Relaxed structures: P63/mmc Cd(10-10) on F-43m BAs(110)

6 cells of Cd(10-10) on 6 of BAs(110), with [1-210] along [1-1-2]; the film is strained by −0.5% and −1.8% in the plane and +1.7% along its normal. The learned potential PET-MAD placed the film on the substrate, for up to three pairs of terminations. DFT then relaxed up to 6 Å on each side of the interface, with the rest of the substrate held and the rest of the film rigid, and the same atoms of each slab alone.

The interface (As84B84Cd60), relaxed in r2SCAN+rVV10:
228
Lattice="3.3803 4.7805 0 -13.5212 9.5609 0 0 0 50.4" pbc="T T F"
As -0.003 1.116 7.473
As -6.764 5.897 7.473
As -3.384 5.897 7.473
As -0.003 5.897 7.473
As -10.144 10.677 7.473
As -6.764 10.677 7.473
B -1.693 2.119 8
B -8.454 6.899 8
B -5.073 6.899 8
B -1.693 6.899 8
B -11.834 11.68 8
B -8.454 11.68 8
As -5.071 3.611 9.314
As -1.69 3.611 9.314
As 1.69 3.611 9.314
B -3.381 4.776 9.299
B -0.001 4.776 9.299
As -11.831 8.392 9.314
As -8.451 8.392 9.314
As -5.071 8.392 9.314
B -10.142 9.556 9.299
B -6.762 9.556 9.299
B -3.381 9.556 9.299
B -10.142 14.337 9.299
As 0.003 1.188 11
B -1.688 2.383 11.017
As -6.758 5.969 11
As -3.378 5.969 11
As 0.003 5.969 11
B -8.448 7.164 11.017
B -5.068 7.164 11.017
B -1.688 7.164 11.017
As -10.138 10.749 11
As -6.758 10.749 11
B -11.829 11.944 11.017
B -8.448 11.944 11.017
B 0 0 12.692
As -5.07 3.585 12.692
As -1.69 3.585 12.692
As 1.69 3.585 12.692
B -6.761 4.78 12.692
B -3.38 4.78 12.692
B 0 4.78 12.692
As -11.831 8.366 12.692
As -8.451 8.366 12.692
As -5.07 8.366 12.692
B -10.141 9.561 12.692
B -6.761 9.561 12.692
As 0 1.195 14.382
B -1.69 2.39 14.382
B 1.69 2.39 14.382
As -6.761 5.976 14.382
As -3.38 5.976 14.382
As 0 5.976 14.382
B -8.451 7.171 14.382
B -5.07 7.171 14.382
B -1.69 7.171 14.382
As -10.141 10.756 14.382
As -6.761 10.756 14.382
B -8.451 11.951 14.382
B 0 0 16.073
As -5.07 3.585 16.073
As -1.69 3.585 16.073
As 1.69 3.585 16.073
B -6.761 4.78 16.073
B -3.38 4.78 16.073
B 0 4.78 16.073
As -11.831 8.366 16.073
As -8.451 8.366 16.073
As -5.07 8.366 16.073
B -10.141 9.561 16.073
B -6.761 9.561 16.073
As 0 1.195 17.763
B -1.69 2.39 17.763
B 1.69 2.39 17.763
As -6.761 5.976 17.763
As -3.38 5.976 17.763
As 0 5.976 17.763
B -8.451 7.171 17.763
B -5.07 7.171 17.763
B -1.69 7.171 17.763
As -10.141 10.756 17.763
As -6.761 10.756 17.763
B -8.451 11.951 17.763
B 0 0 19.453
As -5.07 3.585 19.453
As -1.69 3.585 19.453
As 1.69 3.585 19.453
B -6.761 4.78 19.453
B -3.38 4.78 19.453
B 0 4.78 19.453
As -11.831 8.366 19.453
As -8.451 8.366 19.453
As -5.07 8.366 19.453
B -10.141 9.561 19.453
B -6.761 9.561 19.453
As 0 1.195 21.143
B -1.69 2.39 21.143
B 1.69 2.39 21.143
As -6.761 5.976 21.143
As -3.38 5.976 21.143
As 0 5.976 21.143
B -8.451 7.171 21.143
B -5.07 7.171 21.143
B -1.69 7.171 21.143
As -10.141 10.756 21.143
As -6.761 10.756 21.143
B -8.451 11.951 21.143
B 0 0 22.833
As -5.07 3.585 22.833
As -1.69 3.585 22.833
As 1.69 3.585 22.833
B -6.761 4.78 22.833
B -3.38 4.78 22.833
B 0 4.78 22.833
As -11.831 8.366 22.833
As -8.451 8.366 22.833
As -5.07 8.366 22.833
B -10.141 9.561 22.833
B -6.761 9.561 22.833
As 0 1.195 24.523
B -1.69 2.39 24.523
B 1.69 2.39 24.523
As -6.761 5.976 24.523
As -3.38 5.976 24.523
As 0 5.976 24.523
B -8.451 7.171 24.523
B -5.07 7.171 24.523
B -1.69 7.171 24.523
As -10.141 10.756 24.523
As -6.761 10.756 24.523
B -8.451 11.951 24.523
As -5.068 3.59 26.209
As -1.69 3.581 26.215
As 1.691 3.58 26.218
B -3.376 4.772 26.203
B 0.001 4.768 26.208
As -11.83 8.366 26.221
As -8.45 8.373 26.217
As -5.069 8.37 26.21
B -10.14 9.562 26.218
B -6.758 9.559 26.201
B -3.379 9.556 26.204
B -10.142 14.333 26.207
As -0.001 1.185 27.896
B -1.693 2.358 27.893
As -6.758 5.986 27.887
As -3.372 5.98 27.883
As -0.001 5.967 27.897
B -5.064 7.145 27.881
B -1.682 7.142 27.879
B -8.444 7.157 27.893
As -10.135 10.758 27.922
As -6.755 10.763 27.885
B -11.835 11.921 27.899
B -8.448 11.939 27.909
As -5.062 3.614 29.521
B -0.01 4.712 29.506
B -3.369 4.752 29.515
B -10.133 9.522 29.546
B -6.736 9.522 29.503
B -3.372 9.514 29.493
B -10.149 14.302 29.535
As -1.696 3.575 29.577
As 1.681 3.583 29.569
As -11.822 8.377 29.604
As -8.438 8.383 29.59
As -5.053 8.365 29.558
Cd -6.655 10.886 31.366
Cd -0.233 1.165 31.48
Cd -6.596 5.865 31.492
Cd -3.46 5.995 31.504
Cd -0.048 5.714 31.589
Cd -10.047 10.316 31.733
Cd 1.846 3.088 32.215
Cd -1.569 8.101 32.19
Cd -8.716 12.835 32.326
Cd -2.019 3.442 32.375
Cd -8.037 8.099 32.381
Cd -5.112 8.355 32.369
Cd -0.191 2.268 34.233
Cd 1.119 4.968 34.212
Cd -5.206 5.449 34.187
Cd -7.827 10.664 34.156
Cd -9.993 8.608 34.318
Cd -3.24 7.564 34.374
Cd -4.846 10.519 34.715
Cd -3.629 2.712 34.985
Cd -1.799 4.963 34.961
Cd -10.854 11.383 34.985
Cd -6.51 8.092 35.106
Cd -12.821 9.116 35.061
Cd -1.395 1 36.868
Cd 0.295 3.39 36.868
Cd -5.902 4.187 36.868
Cd -4.212 6.577 36.868
Cd -10.409 7.374 36.868
Cd -8.719 9.764 36.868
Cd -2.803 3.788 37.743
Cd -1.113 6.179 37.743
Cd -7.31 6.975 37.743
Cd -5.62 9.366 37.743
Cd -11.817 10.162 37.743
Cd -10.127 12.553 37.743
Cd -0.548 2.197 39.663
Cd 1.142 4.587 39.663
Cd -5.055 5.384 39.663
Cd -3.365 7.774 39.663
Cd -9.562 8.571 39.663
Cd -7.872 10.961 39.663
Cd -3.653 2.593 40.299
Cd -1.963 4.983 40.299
Cd -8.16 5.779 40.299
Cd -6.47 8.17 40.299
Cd -12.667 8.966 40.299
Cd -10.977 11.357 40.299
Cd -1.395 0.995 42.539
Cd 0.295 3.385 42.539
Cd -5.903 4.182 42.539
Cd -4.212 6.572 42.539
Cd -10.41 7.369 42.539
Cd -8.72 9.759 42.539
Cd -2.805 3.781 42.96
Cd -1.115 6.171 42.96
Cd -7.312 6.968 42.96
Cd -5.622 9.358 42.96
Cd -11.819 10.155 42.96
Cd -10.129 12.545 42.96

The strained slab of P63/mmc Cd(10-10) alone (Cd60), relaxed in r2SCAN+rVV10:
60
Lattice="3.3803 4.7805 0 -13.5212 9.5609 0 0 0 25.6" pbc="T T F"
Cd 0.871 2.963 7.269
Cd 2.559 5.354 7.269
Cd -3.642 6.153 7.27
Cd -1.951 8.542 7.269
Cd -8.15 9.343 7.259
Cd -6.457 11.731 7.26
Cd -2.297 3.409 7.421
Cd -0.606 5.798 7.422
Cd -6.805 6.598 7.402
Cd -5.114 8.987 7.398
Cd -11.308 9.781 7.406
Cd -9.615 12.171 7.403
Cd -0.559 2.184 9.794
Cd 1.135 4.571 9.795
Cd -5.076 5.377 9.792
Cd -3.389 7.77 9.793
Cd -9.576 8.56 9.789
Cd -7.879 10.945 9.791
Cd -1.962 4.969 10.318
Cd -0.272 7.358 10.313
Cd -6.469 8.156 10.309
Cd -4.78 10.548 10.31
Cd -10.968 11.337 10.31
Cd -9.279 13.727 10.311
Cd 0.299 3.372 12.332
Cd 1.989 5.763 12.332
Cd -4.208 6.559 12.332
Cd -2.518 8.95 12.332
Cd -8.715 9.746 12.332
Cd -7.025 12.137 12.332
Cd -2.8 3.771 13.207
Cd -1.109 6.161 13.207
Cd -7.307 6.958 13.207
Cd -5.617 9.348 13.207
Cd -11.814 10.145 13.207
Cd -10.124 12.535 13.207
Cd -0.545 2.179 15.128
Cd 1.145 4.57 15.128
Cd -5.052 5.366 15.128
Cd -3.362 7.757 15.128
Cd -9.559 8.553 15.128
Cd -7.869 10.944 15.128
Cd -1.959 4.965 15.763
Cd -0.269 7.355 15.763
Cd -6.466 8.152 15.763
Cd -4.776 10.542 15.763
Cd -10.973 11.339 15.763
Cd -9.283 13.729 15.763
Cd 0.298 3.367 18.003
Cd 1.988 5.757 18.003
Cd -4.209 6.554 18.003
Cd -2.519 8.944 18.003
Cd -8.716 9.741 18.003
Cd -7.026 12.131 18.003
Cd -2.801 3.763 18.424
Cd -1.111 6.153 18.424
Cd -7.308 6.95 18.424
Cd -5.618 9.34 18.424
Cd -11.816 10.137 18.424
Cd -10.125 12.527 18.424
